Relaxed structures from a DFT study of N on O's site in Y2O3 (Ia-3)

They can include metastable forms, forms that only their symmetry keeps from distorting, and reference structures, such as a clean host or a free molecule. Many lattices were held, and may come from another functional. Learned potentials proposed many of the starting structures, and made any amorphous part.

A supercell with the defect (1 N, 95 O and 64 Y atoms, charge +3, net moment 2 μB), relaxed in HSE06:
160
Lattice="0 -10.6089 -10.6089 -10.6089 10.6089 0 10.6089 0 -10.6089" pbc="T T T"
O 6.799 -6.678 -20.172
O 9.555 -9.094 -19.846
O 1.382 -1.045 -19.735
Y -2.306 0.004 -18.589
Y 7.603 -5.317 -18.548
Y 5.281 -2.648 -18.194
Y -0.013 2.65 -18.208
O 9.234 -6.33 -17.419
O 3.914 -4.268 -17.402
O 1.379 1.057 -17.413
O 6.351 -6.792 -17.303
O 1.029 -3.82 -17.279
O -1.029 -1.487 -17.279
O 6.788 -3.927 -16.96
O -1.49 1.39 -16.968
O 3.801 -1.379 -16.944
Y -0.013 0.071 -15.961
Y 2.664 2.342 -15.954
Y 5.298 -10.597 -15.91
Y 7.95 -7.601 -15.91
Y 5.311 -5.318 -15.909
Y 2.701 -3.033 -15.948
Y -2.7 -2.274 -15.946
O 3.807 -6.689 -14.87
O 9.122 -3.93 -14.865
O -3.807 1.383 -14.87
O -1.515 -3.943 -14.799
O 1.516 -1.361 -14.809
O 1.074 1.511 -14.555
O 1.375 -4.282 -14.467
O 4.251 -3.829 -14.529
O -4.25 -1.477 -14.529
O 6.328 -1.488 -14.528
O -1.374 -1.022 -14.467
O -1.042 3.802 -14.538
O 3.926 -9.565 -14.431
O 6.684 -6.35 -14.431
O 3.944 1.063 -14.431
Y 0.004 -2.649 -13.994
Y 5.305 -7.958 -13.619
Y -2.401 -5.423 -13.35
Y 2.402 0.116 -13.351
Y 3.006 -5.322 -13.259
Y -3.006 0.016 -13.259
Y 7.607 -0.001 -13.262
Y -2.306 5.305 -13.262
Y 0.013 -7.958 -12.925
Y 5.293 -2.665 -12.916
Y -5.293 -2.641 -12.916
Y -0.012 2.65 -12.925
O 1.368 -6.32 -12.069
O 6.679 -4.253 -12.109
O -3.75 -4.202 -12.058
O -6.679 -1.054 -12.109
O 3.754 -1.104 -12.059
O -1.366 1.012 -12.07
O 1.389 4.211 -12.103
O 4.258 -6.802 -11.997
O -4.257 1.496 -11.998
O 6.335 1.493 -11.992
O 4.274 3.81 -11.991
O -1.048 6.786 -11.986
O 1.489 -9.215 -11.664
O -1.487 -6.568 -11.668
O 0.494 -2.119 -11.724
O 6.742 -1.376 -11.658
O 1.489 1.262 -11.669
O -1.488 3.907 -11.664
O 3.825 -3.949 -11.636
N -0.35 -3.05 -11.607
O -3.825 -1.357 -11.636
Y 0.007 -10.603 -10.615
Y 2.689 -7.628 -10.617
Y -7.95 -2.31 -10.613
Y -5.326 0.019 -10.612
Y 5.303 0.02 -10.61
Y -2.687 2.322 -10.616
Y 7.952 2.317 -10.612
Y 2.657 2.985 -10.612
Y -5.282 5.284 -10.612
Y -0.006 5.296 -10.615
Y 5.306 5.282 -10.61
Y -2.658 7.612 -10.613
Y 0.07 -5.439 -10.469
Y -2.804 -2.908 -10.453
Y 2.801 -2.397 -10.455
Y -0.067 0.129 -10.471
O -6.797 1.38 -9.563
O 3.809 1.371 -9.563
O -3.811 3.923 -9.563
O 1.494 6.674 -9.57
O -1.494 9.238 -9.57
O 1.509 -3.967 -9.522
O -1.507 -1.34 -9.523
O 1.067 -6.827 -9.207
O -1.397 -4.236 -9.204
O -4.302 -3.806 -9.201
O -6.343 -1.486 -9.225
O 4.301 -1.501 -9.202
O 1.395 -1.074 -9.201
O -1.064 1.52 -9.208
O 1.054 3.788 -9.236
O -4.265 6.789 -9.225
O -3.929 1.047 -9.118
O 6.682 1.045 -9.144
O -6.678 4.255 -9.118
O 3.928 4.257 -9.144
O -1.381 6.348 -9.127
Y 0 -2.654 -8.289
Y -5.304 2.652 -8.3
Y 5.304 2.65 -8.306
Y 0 7.956 -8.315
Y -7.613 -0.002 -7.967
Y -2.995 5.305 -7.967
Y 2.306 5.298 -7.98
Y 2.343 -5.317 -7.91
Y -2.341 0.011 -7.91
Y 3.004 0.008 -7.94
Y 0.013 2.653 -7.599
Y -5.28 7.951 -7.585
O -3.934 -1.051 -6.787
O 1.376 1.025 -6.81
O -1.378 4.247 -6.803
O -6.674 6.354 -6.786
O -3.914 9.57 -6.792
O 1.051 -3.807 -6.681
O -1.051 -1.5 -6.682
O -6.348 1.489 -6.686
O 4.258 1.486 -6.693
O -4.26 3.814 -6.686
O 3.821 -1.379 -6.351
O 1.49 3.914 -6.357
O -1.488 1.374 -6.349
O -9.12 3.929 -6.349
O -3.8 6.683 -6.335
Y -2.653 -2.319 -5.287
Y -5.286 -0.003 -5.323
Y -0.002 -0.012 -5.292
Y 2.659 2.295 -5.301
Y -2.664 2.962 -5.345
Y 0.013 5.233 -5.35
Y -10.607 5.314 -5.292
Y -5.322 5.306 -5.322
Y -7.955 7.621 -5.287
O 1.487 -1.378 -4.256
O -3.82 1.375 -4.263
O -6.788 3.927 -4.263
O 1.043 1.5 -3.928
O -1.073 3.791 -3.946
O -6.328 6.791 -3.918
O -1.388 -1.048 -3.805
O -3.943 4.239 -3.822
O -9.221 6.35 -3.805
Y 0 -2.653 -2.988
Y -5.304 2.651 -3.002
Y 2.307 -0.003 -2.653
Y -7.606 5.304 -2.653
O -1.387 1.091 -1.494
O -9.561 9.125 -1.376
O -6.741 6.678 -1.049
